Relaxed structures from a DFT study of N on O's site in amorphous In-Ga-Zn oxide (In:Ga:Zn = 2:2:1)

They can include metastable forms and reference structures, such as a clean host or a free molecule. Learned potentials proposed many of the starting structures, and made any amorphous part.

A periodic cell (Ga28In28NO97Zn14, charge -1), relaxed in HSE06:
168
Lattice="12.8194 0 0 0 12.8194 0 0 0 12.8194" pbc="T T T"
Zn 3.593 11.841 0.07
O 4.988 2.57 0.327
O 10.817 2.11 0.55
In 1.372 9.76 0.601
O 3.435 9.843 0.563
Ga 11.941 5.199 0.705
O 0.445 6.506 0.719
O 5.324 12.668 0.75
O 7.857 7.7 0.838
O 10.607 6.496 0.856
O 12.243 9.323 0.862
Zn 9.048 9.431 1.03
In 0.391 0.107 1.117
O 8.374 4.134 1.1
Ga 6.619 11.383 1.147
O 2.544 4.126 1.206
In 2.501 6.264 1.351
O 11.281 11.886 1.395
In 9.527 0.245 1.525
O 2.2 11.896 1.614
Ga 11.666 7.783 1.66
In 8.792 6.031 1.784
O 3.15 1.649 1.937
O 6.958 1.581 1.937
O 8.337 11.326 1.894
Ga 5.108 1.413 2.027
O 5.767 10.138 2.092
O 4.873 7.647 2.229
O 2.126 8.351 2.178
O 11.904 4.29 2.251
Zn 6.668 8.4 2.305
Ga 4.041 9.291 2.262
Ga 11.398 2.51 2.439
O 10.26 8.837 2.457
O 0.045 1.405 2.662
In 7.266 3.383 2.816
Ga 3.123 3.483 2.857
Zn 11.337 10.539 2.879
Ga 2.844 0.094 2.983
O 9.839 1.593 2.984
O 7.033 5.568 3.171
O 5.014 3.049 3.272
O 3.307 5.51 3.263
O 12.43 7.278 3.318
O 4.628 0.157 3.47
Zn 5.209 6.231 3.492
O 9.768 6.08 3.632
Ga 0.981 8.476 3.646
O 0.295 10.173 3.787
Zn 8.26 10.796 3.848
O 7.785 8.874 3.854
O 3.841 10.087 4.016
In 11.865 5.248 4.168
O 2.447 2.73 4.428
O 11.587 2.982 4.435
O 8.566 3.725 4.368
In 9.796 8.07 4.388
O 10.12 10.795 4.411
O 1.825 12.761 4.453
O 6.856 11.766 4.699
In 0.472 1.628 4.754
Ga 8.145 5.495 4.831
Ga 2.501 6.093 4.856
O 2.174 7.918 4.944
Ga 5.051 11.384 4.866
In 4.758 1.87 5.035
In 9.744 2.179 5.025
O 0.978 5.158 5.101
Ga 0.77 11.403 5.098
O 5.201 7.327 5.155
O 12.21 12.629 5.343
Ga 3.963 8.74 5.37
O 6.803 1.854 5.581
O 8.453 7.056 5.749
O 9.228 0.323 5.806
In 6.976 8.538 5.845
Ga 10.598 11.901 5.823
Ga 7.358 0.152 5.979
O 6.812 4.85 6.043
O 11.089 8.383 5.976
O 4.58 12.79 5.991
O 11.145 5.463 6.085
O 3.532 5.33 6.158
O 5.312 9.882 6.154
In 2.124 3.728 6.384
O 0.305 2.685 6.649
O 1.396 10.552 6.599
O 3.852 2.488 6.841
Zn 7.534 3.267 6.777
O 8.339 9.852 6.775
O 9.648 3.016 7.004
Zn 11.521 3.802 6.968
In 5.341 5.901 6.961
O 3.381 8.344 7.118
Ga 10.041 9.333 7.173
O 10.97 10.91 7.34
O 1.845 0.477 7.387
Ga 1.682 8.898 7.427
Ga 3.696 0.585 7.46
In 11.588 6.863 7.478
O 7.003 12.571 7.712
O 6.388 7.545 7.786
Zn 0.245 1.404 8.233
O 11.175 0.804 8.311
O 0.336 7.991 8.298
Zn 7.785 10.893 8.339
Ga 1.788 11.606 8.25
O 9.964 7.942 8.437
In 4.875 8.96 8.413
O 2.314 4.22 8.455
O 3.645 11.837 8.595
O 7.319 2.737 8.656
O 11.96 4.912 8.692
In 9.592 1.99 8.822
Zn 8.064 7.136 8.801
In 4.093 3.245 8.92
O 5.455 4.824 8.893
O 4.729 1.305 8.969
O 1.961 9.86 9.023
Ga 6.751 0.954 9.1
O 6.276 10.11 9.315
In 11.288 11.79 9.286
O 8.598 5.302 9.398
Ga 0.773 4.192 9.524
O 0.556 12.219 9.479
O 9.305 10.679 9.589
O 8.472 0.61 9.812
O 3.941 7.668 9.814
Ga 7.088 4.335 9.856
N 0.488 2.391 9.961
Ga 0.599 9.114 9.957
Ga 4.266 12.499 10.199
In 10.543 5.218 10.278
O 11.874 9.938 10.402
In 3.386 5.806 10.535
In 10.064 8.776 10.512
O 6.056 0.055 10.639
O 10.046 3.085 10.597
O 1.346 5.578 10.583
O 8.213 7.862 10.641
Zn 1.291 0.649 10.775
O 11.326 7.077 10.79
O 3.821 3.789 11.029
Ga 6.071 10.266 11.107
O 4.289 10.838 11.177
In 8.89 11.962 11.234
O 7.101 3.071 11.345
O 10.948 12.443 11.349
O 3.163 0.523 11.482
O 6.463 5.641 11.475
O 1.433 8.561 11.522
In 11.968 2.379 11.577
Zn 0.293 6.833 11.565
In 3.68 8.614 11.66
O 11.784 4.468 11.905
Ga 7.031 7.332 11.913
O 5.766 8.642 11.928
Zn 5.532 4.163 12.197
O 7.275 11.003 12.249
In 6.397 1.235 12.301
O 9.903 10.051 12.278
In 8.997 2.864 12.417
Ga 11.573 10.913 12.363
O 0.544 11.433 12.435
O 3.514 6.656 12.453
O 8.445 0.786 12.633
O 0.924 1.614 12.597
In 2.871 2.507 12.662
